Relaxed crystal structures

Pt2Bi3Te (P-3m1), relaxed in r2SCAN+rVV10:
{"group": "P-3m1", "cell": {"a": 8.121, "c": 5.548}, "sites": [["Pt", "1a", 0, 0, 0], ["Pt", "3e", 0.5, 0, 0], ["Bi", "6i", 0.1637, 0.8363, 0.2691], ["Te", "2d", "1/3", "2/3", 0.7769]]}

Pt2Bi3Se (P-3m1), relaxed in r2SCAN+rVV10:
{"group": "P-3m1", "cell": {"a": 7.812, "c": 5.751}, "sites": [["Pt", "1a", 0, 0, 0], ["Pt", "3e", 0.5, 0, 0], ["Bi", "6i", 0.1645, 0.8355, 0.2819], ["Se", "2d", "1/3", "2/3", 0.8107]]}

Pd2Bi3Te (P-3m1), relaxed in r2SCAN+rVV10:
{"group": "P-3m1", "cell": {"a": 8.166, "c": 5.408}, "sites": [["Pd", "1a", 0, 0, 0], ["Pd", "3e", 0.5, 0, 0], ["Bi", "6i", 0.1632, 0.8368, 0.2721], ["Te", "2d", "1/3", "2/3", 0.7723]]}

Pd2Sb3Te (P-3m1), relaxed in r2SCAN+rVV10:
{"group": "P-3m1", "cell": {"a": 7.98, "c": 5.138}, "sites": [["Pd", "1a", 0, 0, 0], ["Pd", "3e", 0.5, 0, 0], ["Sb", "6i", 0.1625, 0.8375, 0.2771], ["Te", "2d", "1/3", "2/3", 0.7441]]}

Pt2Sb3Te (P-3m1), relaxed in r2SCAN+rVV10:
{"group": "P-3m1", "cell": {"a": 7.961, "c": 5.234}, "sites": [["Pt", "1a", 0, 0, 0], ["Pt", "3e", 0.5, 0, 0], ["Sb", "6i", 0.1635, 0.8365, 0.2704], ["Te", "2d", "1/3", "2/3", 0.7481]]}

Pd2Bi3Se (P-3m1), relaxed in r2SCAN+rVV10:
{"group": "P-3m1", "cell": {"a": 7.783, "c": 5.685}, "sites": [["Pd", "1a", 0, 0, 0], ["Pd", "3e", 0.5, 0, 0], ["Bi", "6i", 0.1641, 0.8359, 0.2885], ["Se", "2d", "1/3", "2/3", 0.8033]]}

Pd2Sb3Se (P-3m1), relaxed in r2SCAN+rVV10:
{"group": "P-3m1", "cell": {"a": 7.718, "c": 5.212}, "sites": [["Pd", "1a", 0, 0, 0], ["Pd", "3e", 0.5, 0, 0], ["Sb", "6i", 0.1636, 0.8364, 0.2939], ["Se", "2d", "1/3", "2/3", 0.7712]]}
